Relaxed structures: monolayer PtS2 on Rh(100)

The learned potential PET-MAD placed the sheet on the contact. DFT then relaxed the sheet and the contact's outer planes.

The sheet on a slab of the contact (Pt10Rh75S20), relaxed in r2SCAN+rVV10:
105
Lattice="0 6.1025 0 -17.6164 0 0 0 0 26.2743" pbc="T T F"
Rh -11.744 0 7.017
Rh -5.872 0 7.017
Rh 0 0 7.017
Rh -15.268 1.22 7.017
Rh -9.395 1.22 7.017
Rh -3.523 1.22 7.017
Rh -12.919 2.441 7.017
Rh -7.047 2.441 7.017
Rh -1.174 2.441 7.017
Rh -16.442 3.662 7.017
Rh -10.57 3.662 7.017
Rh -4.698 3.662 7.017
Rh -14.093 4.882 7.017
Rh -8.221 4.882 7.017
Rh -2.349 4.882 7.017
Rh -13.506 0.61 8.838
Rh -7.634 0.61 8.838
Rh -1.762 0.61 8.838
Rh -17.029 1.831 8.838
Rh -11.157 1.831 8.838
Rh -5.285 1.831 8.838
Rh -14.68 3.051 8.838
Rh -8.808 3.051 8.838
Rh -2.936 3.051 8.838
Rh -12.332 4.272 8.838
Rh -6.459 4.272 8.838
Rh -0.587 4.272 8.838
Rh -15.855 5.492 8.838
Rh -9.983 5.492 8.838
Rh -4.111 5.492 8.838
Rh -11.744 0 10.747
Rh -5.872 0 10.747
Rh 0 0 10.747
Rh -15.268 1.22 10.747
Rh -9.395 1.22 10.747
Rh -3.523 1.22 10.747
Rh -12.919 2.441 10.747
Rh -7.047 2.441 10.747
Rh -1.174 2.441 10.747
Rh -16.442 3.662 10.747
Rh -10.57 3.662 10.747
Rh -4.698 3.662 10.747
Rh -14.093 4.882 10.747
Rh -8.221 4.882 10.747
Rh -2.349 4.882 10.747
Rh -13.506 0.61 12.645
Rh -7.634 0.61 12.645
Rh -1.762 0.61 12.645
Rh -17.029 1.831 12.645
Rh -11.157 1.831 12.645
Rh -5.285 1.831 12.645
Rh -14.68 3.051 12.645
Rh -8.808 3.051 12.645
Rh -2.936 3.051 12.645
Rh -12.332 4.272 12.645
Rh -6.459 4.272 12.645
Rh -0.587 4.272 12.645
Rh -15.855 5.492 12.645
Rh -9.983 5.492 12.645
Rh -4.111 5.492 12.645
Rh -11.731 0.004 14.47
Rh -15.28 1.229 14.504
Rh -3.534 1.226 14.526
Rh -12.914 2.432 14.537
Rh -7.048 2.438 14.516
Rh -1.174 2.432 14.51
Rh -4.704 3.646 14.535
Rh -16.442 3.681 14.492
Rh -10.57 3.67 14.516
Rh -8.218 4.88 14.489
Rh -2.359 4.881 14.528
Rh -17.595 6.09 14.521
Rh -5.877 6.082 14.529
Rh -9.417 1.221 14.554
Rh -14.09 4.887 14.582
S -10.895 2.138 16.278
S -14.41 2.135 16.394
S -16.408 5.123 16.384
S -12.651 5.26 16.386
S -3.895 2.126 16.623
S -0.459 2.162 16.618
S -9.026 5.211 16.552
S -5.61 5.238 16.639
S -7.295 2.208 16.686
S -2.136 5.199 16.705
Pt -14.465 4.189 17.631
Pt -16.215 1.115 17.708
Pt -12.686 1.134 17.687
Pt -10.895 4.189 17.656
Pt -9.12 1.163 17.76
Pt -2.128 1.134 17.935
Pt -7.372 4.213 17.917
Pt -3.863 4.192 17.927
Pt -0.382 4.165 17.889
Pt -5.615 1.144 17.951
S -14.452 0.093 18.896
S -10.919 0.138 18.942
S -12.668 3.2 18.879
S -16.137 3.144 18.979
S -9.227 3.177 19.021
S -0.298 0.117 19.109
S -3.875 0.099 19.214
S -7.415 0.153 19.165
S -5.622 3.19 19.212
S -2.134 3.151 19.209

The sheet on a slab of the contact (Pt10Rh90S20), relaxed in r2SCAN+rVV10:
120
Lattice="0 6.1025 0 -17.6164 0 0 0 0 28.1824" pbc="T T F"
Rh -13.506 0.61 7.03
Rh -7.634 0.61 7.03
Rh -1.762 0.61 7.03
Rh -17.029 1.831 7.03
Rh -11.157 1.831 7.03
Rh -5.285 1.831 7.03
Rh -14.68 3.051 7.03
Rh -8.808 3.051 7.03
Rh -2.936 3.051 7.03
Rh -12.332 4.272 7.03
Rh -6.459 4.272 7.03
Rh -0.587 4.272 7.03
Rh -15.855 5.492 7.03
Rh -9.983 5.492 7.03
Rh -4.111 5.492 7.03
Rh -11.744 0 8.848
Rh -5.872 0 8.848
Rh 0 0 8.848
Rh -15.268 1.22 8.848
Rh -9.395 1.22 8.848
Rh -3.523 1.22 8.848
Rh -12.919 2.441 8.848
Rh -7.047 2.441 8.848
Rh -1.174 2.441 8.848
Rh -16.442 3.662 8.848
Rh -10.57 3.662 8.848
Rh -4.698 3.662 8.848
Rh -14.093 4.882 8.848
Rh -8.221 4.882 8.848
Rh -2.349 4.882 8.848
Rh -13.506 0.61 10.747
Rh -7.634 0.61 10.747
Rh -1.762 0.61 10.747
Rh -17.029 1.831 10.747
Rh -11.157 1.831 10.747
Rh -5.285 1.831 10.747
Rh -14.68 3.051 10.747
Rh -8.808 3.051 10.747
Rh -2.936 3.051 10.747
Rh -12.332 4.272 10.747
Rh -6.459 4.272 10.747
Rh -0.587 4.272 10.747
Rh -15.855 5.492 10.747
Rh -9.983 5.492 10.747
Rh -4.111 5.492 10.747
Rh -11.744 0 12.66
Rh -5.872 0 12.66
Rh 0 0 12.66
Rh -15.268 1.22 12.66
Rh -9.395 1.22 12.66
Rh -3.523 1.22 12.66
Rh -12.919 2.441 12.66
Rh -7.047 2.441 12.66
Rh -1.174 2.441 12.66
Rh -16.442 3.662 12.66
Rh -10.57 3.662 12.66
Rh -4.698 3.662 12.66
Rh -14.093 4.882 12.66
Rh -8.221 4.882 12.66
Rh -2.349 4.882 12.66
Rh -13.506 0.61 14.538
Rh -7.634 0.61 14.538
Rh -1.762 0.61 14.538
Rh -17.029 1.831 14.538
Rh -11.157 1.831 14.538
Rh -5.285 1.831 14.538
Rh -14.68 3.051 14.538
Rh -8.808 3.051 14.538
Rh -2.936 3.051 14.538
Rh -12.332 4.272 14.538
Rh -6.459 4.272 14.538
Rh -0.587 4.272 14.538
Rh -15.855 5.492 14.538
Rh -9.983 5.492 14.538
Rh -4.111 5.492 14.538
Rh -11.733 0.003 16.368
Rh -15.278 1.232 16.406
Rh -3.532 1.223 16.423
Rh -12.912 2.431 16.441
Rh -7.049 2.441 16.411
Rh -1.173 2.434 16.406
Rh -4.703 3.641 16.447
Rh -16.443 3.68 16.39
Rh -10.568 3.679 16.416
Rh -8.218 4.88 16.387
Rh -2.356 4.881 16.428
Rh -17.595 6.089 16.422
Rh -5.875 6.082 16.423
Rh -9.418 1.223 16.461
Rh -14.091 4.886 16.482
S -10.908 2.14 18.165
S -14.409 2.146 18.293
S -16.409 5.129 18.275
S -12.653 5.271 18.287
S -9.031 5.216 18.444
S -3.903 2.14 18.511
S -0.463 2.172 18.513
S -5.612 5.245 18.535
S -7.299 2.214 18.58
S -2.141 5.21 18.601
Pt -14.47 4.199 19.529
Pt -16.22 1.124 19.601
Pt -12.692 1.142 19.591
Pt -9.124 1.17 19.65
Pt -10.899 4.196 19.55
Pt -2.134 1.145 19.828
Pt -5.618 1.154 19.843
Pt -7.376 4.221 19.81
Pt -3.867 4.203 19.823
Pt -0.386 4.175 19.783
S -14.462 0.1 20.796
S -10.919 0.143 20.838
S -12.67 3.209 20.779
S -16.141 3.155 20.874
S -9.232 3.181 20.912
S -0.298 0.128 21.001
S -3.879 0.112 21.109
S -7.418 0.16 21.058
S -5.625 3.199 21.107
S -2.137 3.161 21.102
